Relaxed structures from a DFT study of SiF4 adsorbed on hydroxylated hexagonal La2O3(0001), with 10.0 OH per nm²

They can include metastable forms and reference structures, such as a clean host or a free molecule. Learned potentials proposed many of the starting structures, and made any amorphous part.

A slab (F4H12La36O60Si), relaxed in r2SCAN+rVV10 with the first 45 atoms held:
113
Lattice="11.7859 0 0 -5.893 10.2069 0 0 0 29" pbc="T T F"
O 1.963 1.134 5
O 5.891 1.134 5
O 9.82 1.134 5
O -0.001 4.536 5
O 3.927 4.536 5
O 7.856 4.536 5
O -1.966 7.938 5
O 1.963 7.938 5
O 5.891 7.938 5
La -0.001 2.267 5.603
La 3.928 2.267 5.603
La 7.856 2.267 5.603
La -1.965 5.67 5.603
La 1.963 5.67 5.603
La 5.892 5.67 5.603
La -3.93 9.072 5.603
La -0.001 9.072 5.603
La 3.928 9.072 5.603
O 3.926 0 7.106
O 7.855 0 7.106
O 11.784 0 7.106
O 1.962 3.402 7.106
O 5.891 3.402 7.106
O 9.82 3.402 7.106
O -0.002 6.805 7.106
O 3.926 6.805 7.106
O 7.855 6.805 7.106
La 1.96 1.131 8.585
La 5.888 1.131 8.585
La 9.817 1.131 8.585
La -0.005 4.533 8.585
La 3.924 4.533 8.585
La 7.853 4.533 8.585
La -1.969 7.936 8.585
La 1.96 7.936 8.585
La 5.888 7.936 8.585
O -0.004 2.265 9.241
O 3.924 2.265 9.241
O 7.853 2.265 9.241
O -1.968 5.668 9.241
O 1.96 5.668 9.241
O 5.889 5.668 9.241
O -3.933 9.07 9.241
O -0.004 9.07 9.241
O 3.924 9.07 9.241
O 1.943 1.146 10.949
O 5.888 1.078 11.003
O 9.848 1.134 10.97
O 5.885 7.967 10.985
O -0.015 4.583 11.142
O -1.924 7.912 11.095
O 1.929 7.927 11.131
O 3.948 4.544 11.2
O 7.818 4.534 11.224
La -0.006 2.218 11.732
La 3.884 2.193 11.673
La 7.897 2.175 11.705
La -2.014 5.675 11.711
La 1.989 5.659 11.714
La -3.962 9.095 11.729
La -0.014 9.109 11.691
La 5.88 5.8 11.762
La 3.967 9.11 11.76
O 0.179 0.161 13.129
O 5.864 2.734 13.221
O 3.686 0.159 13.282
O 2.029 3.054 13.319
O -4.069 7.114 13.274
O 4.075 7.19 13.271
O 8.126 0.167 13.355
O 9.633 2.987 13.381
H 5.868 3.605 13.7
O -0.009 8.654 14.031
O -1.615 5.779 14.068
O 1.65 5.798 14.07
O 5.853 5.117 14.242
La 1.96 1.096 14.665
La 3.602 4.561 14.735
La 8.138 4.609 14.668
La 5.81 0.759 14.813
La 5.906 7.504 14.885
La 2.072 7.944 14.888
La 9.527 1.246 14.99
La -2.006 7.89 15.004
La 0.009 4.548 15.206
O 4.037 2.318 15.609
O 4.32 9.217 15.569
O 7.408 2.491 15.677
O -4.174 9.115 15.662
O -0.022 1.931 15.866
O 7.885 6.433 16.22
O 3.889 6.52 16.18
O 0.005 6.818 16.243
O 1.706 9.97 16.257
O -2.063 3.991 16.385
O -1.404 9.783 16.446
H 3.791 2.246 16.538
O 2.03 4.236 16.526
H 4.205 9.185 16.528
H 7.532 2.434 16.631
H -4.245 9.184 16.622
H 3.614 6.209 17.048
H 8.064 6.163 17.125
H -2.006 10.145 17.102
H 9.731 3.535 17.231
H 0.032 6.905 17.2
H 1.42 9.978 17.174
F 1.816 1.372 17.317
H 1.995 3.63 17.273
Si 0.072 1.458 17.426
F 10.139 1.401 17.565
F -5.783 10.123 17.925
F 0.176 2.596 18.548
